Relaxed structures: Fm-3m Al(111) on Fm-3m Au(111)

13 cells of Al(111) on 12 of Au(111), with [13-4] along [1-21]; the film is strained by −0.7% and −0.7% in the plane and +0.7% along its normal. The learned potential PET-MAD placed the film on the substrate, for up to three pairs of terminations. DFT then relaxed up to 6 Å on each side of the interface, with the rest of the substrate held and the rest of the film rigid, and the same atoms of each slab alone.

The interface (Al78Au60), relaxed in r2SCAN+rVV10:
138
Lattice="0 10.0714 0 -8.722 -5.0357 0 0 0 38.4" pbc="T T F"
Au -8.721 -3.36 7.506
Au -7.267 -0.842 7.506
Au -4.359 -0.842 7.506
Au -8.721 1.676 7.506
Au -5.813 1.676 7.506
Au -2.906 1.676 7.506
Au -7.267 4.194 7.506
Au -4.359 4.194 7.506
Au -1.452 4.194 7.506
Au -5.813 6.712 7.506
Au -2.906 6.712 7.506
Au -1.452 9.229 7.506
Au -7.268 -2.522 9.934
Au -5.814 -0.004 9.934
Au -2.907 -0.004 9.934
Au -7.268 2.514 9.934
Au -4.361 2.514 9.934
Au -1.453 2.514 9.934
Au -5.814 5.032 9.934
Au -2.907 5.032 9.934
Au 0 5.032 9.934
Au -4.361 7.549 9.934
Au -1.453 7.55 9.934
Au 0 10.067 9.934
Au -7.268 -4.196 12.305
Au -5.815 -1.679 12.305
Au -2.907 -1.679 12.305
Au -7.268 0.839 12.305
Au -4.361 0.839 12.305
Au -1.454 0.839 12.305
Au -5.815 3.357 12.305
Au -2.907 3.357 12.305
Au 0 3.357 12.305
Au -4.361 5.875 12.305
Au -1.454 5.875 12.305
Au 0 8.393 12.305
Au -4.313 4.164 14.61
Au -5.818 6.68 14.612
Au -2.881 6.729 14.61
Au -8.705 -3.39 14.685
Au -7.26 -0.855 14.715
Au -4.363 -0.827 14.677
Au -1.449 -0.832 14.677
Au -5.777 1.648 14.717
Au -8.69 1.689 14.707
Au -2.854 1.67 14.678
Au -7.262 4.153 14.682
Au -1.386 4.192 14.671
Au -4.475 -2.568 16.984
Au -5.69 4.906 16.998
Au -2.822 5.144 16.981
Au -7.247 -2.794 17.092
Au -3.04 0.093 17.132
Au -4.12 2.611 17.072
Au -1.263 2.601 17.14
Au -1.661 7.691 17.09
Au -0.04 9.917 17.137
Au -5.946 -0.152 17.168
Au -7.075 2.49 17.16
Au -0.031 5.256 17.169
Al -8.605 -3.692 19.251
Al -6.529 -1.78 19.321
Al -1.84 -0.711 19.262
Al -4.537 0.103 19.327
Al -7.264 0.886 19.29
Al -2.635 2.026 19.255
Al -5.324 2.888 19.309
Al -7.944 3.645 19.325
Al -0.606 3.959 19.33
Al -1.234 6.611 19.346
Al -3.305 4.744 19.429
Al -5.932 5.625 19.405
Al -3.856 7.448 19.433
Al -8.161 -2.205 21.604
Al -3.439 -1.059 21.645
Al -6.144 -0.275 21.642
Al -1.444 0.88 21.578
Al -4.132 1.641 21.623
Al -6.804 2.432 21.648
Al -2.125 3.587 21.631
Al -7.482 5.154 21.632
Al -0.094 5.545 21.643
Al -0.755 8.249 21.626
Al -5.469 -2.979 21.666
Al -4.808 4.359 21.669
Al -2.769 6.306 21.675
Al -7.006 -3.392 23.951
Al -4.994 -1.455 23.951
Al -7.677 -0.68 23.951
Al -2.981 0.482 23.951
Al -5.665 1.257 23.951
Al -8.348 2.031 23.951
Al -0.968 2.419 23.951
Al -3.652 3.193 23.951
Al -6.336 3.968 23.951
Al -1.639 5.13 23.951
Al -4.323 5.905 23.951
Al -2.31 7.842 23.951
Al -0.297 9.779 23.951
Al -8.572 -3.779 26.263
Al -6.559 -1.842 26.263
Al -1.863 -0.68 26.263
Al -4.546 0.095 26.263
Al -7.23 0.869 26.263
Al -2.534 2.031 26.263
Al -5.217 2.806 26.263
Al -7.901 3.581 26.263
Al -0.521 3.968 26.263
Al -3.205 4.743 26.263
Al -5.888 5.518 26.263
Al -1.192 6.68 26.263
Al -3.875 7.454 26.263
Al -5.44 -3.007 28.57
Al -8.123 -2.232 28.57
Al -3.427 -1.07 28.57
Al -6.111 -0.296 28.57
Al -1.414 0.867 28.57
Al -4.098 1.641 28.57
Al -6.781 2.416 28.57
Al -2.085 3.578 28.57
Al -4.769 4.353 28.57
Al -7.452 5.127 28.57
Al -0.072 5.515 28.57
Al -2.756 6.29 28.57
Al -0.743 8.226 28.57
Al -7.01 -3.396 30.898
Al -4.998 -1.459 30.898
Al -7.681 -0.684 30.898
Al -2.985 0.478 30.898
Al -5.668 1.253 30.898
Al -8.352 2.027 30.898
Al -0.972 2.415 30.898
Al -3.656 3.189 30.898
Al -6.34 3.964 30.898
Al -1.643 5.126 30.898
Al -4.327 5.901 30.898
Al -2.314 7.838 30.898
Al -0.301 9.775 30.898

The strained slab of Fm-3m Al(111) alone (Al78), relaxed in r2SCAN+rVV10:
78
Lattice="0 10.0714 0 -8.722 -5.0357 0 0 0 25.6" pbc="T T F"
Al -8.627 -3.746 7.031
Al -6.614 -1.809 7.031
Al -1.918 -0.647 7.031
Al -4.601 0.128 7.031
Al -7.285 0.903 7.031
Al -2.589 2.065 7.031
Al -5.272 2.839 7.031
Al -7.956 3.614 7.031
Al -0.576 4.002 7.031
Al -3.26 4.776 7.031
Al -5.943 5.551 7.031
Al -1.247 6.713 7.031
Al -3.931 7.488 7.031
Al -5.483 -2.977 9.364
Al -8.167 -2.203 9.364
Al -3.47 -1.04 9.364
Al -6.154 -0.266 9.364
Al -1.457 0.896 9.364
Al -4.141 1.671 9.364
Al -6.825 2.446 9.364
Al -2.128 3.608 9.364
Al -4.812 4.383 9.364
Al -7.496 5.157 9.364
Al -0.116 5.545 9.364
Al -2.799 6.319 9.364
Al -0.786 8.256 9.364
Al -7.047 -3.359 11.644
Al -5.035 -1.423 11.644
Al -7.718 -0.648 11.644
Al -3.022 0.514 11.644
Al -5.705 1.289 11.644
Al -8.389 2.064 11.644
Al -1.009 2.451 11.644
Al -3.693 3.226 11.644
Al -6.376 4 11.644
Al -1.68 5.162 11.644
Al -4.364 5.937 11.644
Al -2.351 7.874 11.644
Al -0.338 9.811 11.644
Al -8.613 -3.747 13.957
Al -6.6 -1.81 13.957
Al -1.903 -0.648 13.957
Al -4.587 0.127 13.957
Al -7.271 0.901 13.957
Al -2.574 2.064 13.957
Al -5.258 2.838 13.957
Al -7.942 3.613 13.957
Al -0.562 4 13.957
Al -3.245 4.775 13.957
Al -5.929 5.55 13.957
Al -1.233 6.712 13.957
Al -3.916 7.487 13.957
Al -5.48 -2.975 16.264
Al -8.164 -2.2 16.264
Al -3.468 -1.038 16.264
Al -6.151 -0.263 16.264
Al -1.455 0.899 16.264
Al -4.139 1.673 16.264
Al -6.822 2.448 16.264
Al -2.126 3.61 16.264
Al -4.809 4.385 16.264
Al -7.493 5.16 16.264
Al -0.113 5.547 16.264
Al -2.797 6.322 16.264
Al -0.784 8.258 16.264
Al -7.051 -3.364 18.591
Al -5.038 -1.427 18.591
Al -7.722 -0.652 18.591
Al -3.026 0.51 18.591
Al -5.709 1.285 18.591
Al -8.393 2.06 18.591
Al -1.013 2.447 18.591
Al -3.697 3.222 18.591
Al -6.38 3.996 18.591
Al -1.684 5.158 18.591
Al -4.367 5.933 18.591
Al -2.355 7.87 18.591
Al -0.342 9.807 18.591
